Relaxed structures: Fm-3m PbS(110) on F-43m BAs(110)

2 cells of PbS(110) on 3 of BAs(110), with [001] along [1-1-2]; the film is strained by −1.5% and −1.5% in the plane and +1.4% along its normal. The learned potential PET-MAD placed the film on the substrate, for up to three pairs of terminations. DFT then relaxed up to 6 Å on each side of the interface, with the rest of the substrate held and the rest of the film rigid, and the same atoms of each slab alone.

The interface (42 As, 42 B, 22 Pb and 22 S atoms), relaxed in r2SCAN+rVV10:
128
Lattice="3.3803 4.7805 0 -6.7606 4.7805 0 0 0 60.48" pbc="T T F"
As -0.003 1.116 7.432
As -3.384 5.897 7.432
As -0.003 5.897 7.432
B -1.693 2.119 7.959
B -5.073 6.899 7.959
B -1.693 6.899 7.959
As -5.071 3.611 9.274
As -1.69 3.611 9.274
As 1.69 3.611 9.274
B -3.381 4.776 9.258
B -0.001 4.776 9.258
B -3.381 9.556 9.258
As 0.003 1.188 10.96
B -1.688 2.383 10.976
As -3.378 5.969 10.96
As 0.003 5.969 10.96
B -5.068 7.164 10.976
B -1.688 7.164 10.976
B 0 0 12.652
As -5.07 3.585 12.652
As -1.69 3.585 12.652
As 1.69 3.585 12.652
B -3.38 4.78 12.652
B 0 4.78 12.652
As 0 1.195 14.342
B -1.69 2.39 14.342
B 1.69 2.39 14.342
As -3.38 5.976 14.342
As 0 5.976 14.342
B -1.69 7.171 14.342
B 0 0 16.032
As -5.07 3.585 16.032
As -1.69 3.585 16.032
As 1.69 3.585 16.032
B -3.38 4.78 16.032
B 0 4.78 16.032
As 0 1.195 17.722
B -1.69 2.39 17.722
B 1.69 2.39 17.722
As -3.38 5.976 17.722
As 0 5.976 17.722
B -1.69 7.171 17.722
B 0 0 19.412
As -5.07 3.585 19.412
As -1.69 3.585 19.412
As 1.69 3.585 19.412
B -3.38 4.78 19.412
B 0 4.78 19.412
As 0 1.195 21.102
B -1.69 2.39 21.102
B 1.69 2.39 21.102
As -3.38 5.976 21.102
As 0 5.976 21.102
B -1.69 7.171 21.102
B 0 0 22.793
As -5.07 3.585 22.793
As -1.69 3.585 22.793
As 1.69 3.585 22.793
B -3.38 4.78 22.793
B 0 4.78 22.793
As 0 1.195 24.483
B -1.69 2.39 24.483
B 1.69 2.39 24.483
As -3.38 5.976 24.483
As 0 5.976 24.483
B -1.69 7.171 24.483
As -5.068 3.591 26.156
As -1.689 3.576 26.172
As 1.691 3.588 26.164
B -3.373 4.781 26.18
B -0.003 4.764 26.171
B -3.372 9.554 26.187
As -0.014 5.992 27.837
B -5.064 7.147 27.849
B -1.686 7.199 27.849
As 0.015 1.182 27.888
B -1.676 2.352 27.854
As -3.365 5.987 27.861
As 1.666 3.665 29.426
As -1.695 3.52 29.537
As -5.031 3.578 29.547
B -0.063 4.719 29.469
B -3.335 4.763 29.556
B -3.365 9.534 29.651
S -3.147 5.621 31.204
Pb -0.466 6.363 31.336
S -0.175 0.8 31.352
Pb 1.751 2.747 32.05
Pb -4.868 4.359 33.751
S 0.144 4.571 33.948
Pb -1.559 2.099 33.96
S -3.119 6.94 34.195
S 0.198 0.923 35.852
S -3.197 3.317 35.908
Pb 1.879 3.328 35.994
Pb -1.48 5.662 36.005
Pb -1.507 2.127 38.182
Pb -4.887 4.518 38.182
S 0.183 4.518 38.182
S -3.197 6.908 38.182
S 0.183 0.932 40.314
S -3.197 3.323 40.314
Pb 1.873 3.323 40.314
Pb -1.507 5.713 40.314
Pb -1.507 2.127 42.446
Pb -4.887 4.518 42.446
S 0.183 4.518 42.446
S -3.197 6.908 42.446
S 0.183 0.932 44.578
S -3.197 3.323 44.578
Pb 1.873 3.323 44.578
Pb -1.507 5.713 44.578
Pb -1.507 2.127 46.709
Pb -4.887 4.518 46.709
S 0.183 4.518 46.709
S -3.197 6.908 46.709
S 0.192 0.945 48.723
S -3.188 3.335 48.723
Pb 1.869 3.323 48.751
Pb -1.511 5.713 48.751
Pb -1.508 2.131 51.077
Pb -4.888 4.521 51.077
S 0.174 4.507 51.168
S -3.207 6.898 51.168
S 0.123 0.851 52.946
S -3.257 3.241 52.946
Pb 1.955 3.442 53.035
Pb -1.425 5.832 53.035

The strained slab of Fm-3m PbS(110) alone (22 Pb and 22 S atoms), relaxed in r2SCAN+rVV10:
44
Lattice="3.3803 4.7805 0 -6.7606 4.7805 0 0 0 34.56" pbc="T T F"
Pb 1.982 3.366 6.694
Pb -1.406 5.762 6.696
S 0.144 0.78 6.77
S -3.239 3.173 6.777
Pb -1.483 2.062 8.639
Pb -4.872 4.449 8.643
S 0.2 4.439 8.565
S -3.185 6.823 8.569
S 0.181 0.831 10.996
S -3.2 3.212 10.995
Pb 1.898 3.262 10.969
Pb -1.477 5.653 10.968
Pb -1.492 2.046 13.013
Pb -4.872 4.436 13.013
S 0.199 4.436 13.013
S -3.182 6.827 13.013
S 0.199 0.851 15.145
S -3.182 3.241 15.145
Pb 1.889 3.241 15.145
Pb -1.491 5.632 15.145
Pb -1.492 2.046 17.277
Pb -4.872 4.436 17.277
S 0.199 4.436 17.277
S -3.182 6.827 17.277
S 0.199 0.851 19.409
S -3.182 3.241 19.409
Pb 1.889 3.241 19.409
Pb -1.491 5.632 19.409
Pb -1.492 2.046 21.541
Pb -4.872 4.436 21.541
S 0.199 4.436 21.541
S -3.182 6.827 21.541
S 0.208 0.864 23.555
Pb 1.885 3.242 23.582
S -3.172 3.254 23.555
Pb -1.495 5.632 23.582
Pb -1.492 2.05 25.908
Pb -4.872 4.44 25.908
S 0.189 4.426 25.999
S -3.191 6.816 25.999
S 0.139 0.769 27.777
S -3.242 3.16 27.777
Pb 1.971 3.36 27.866
Pb -1.41 5.751 27.866
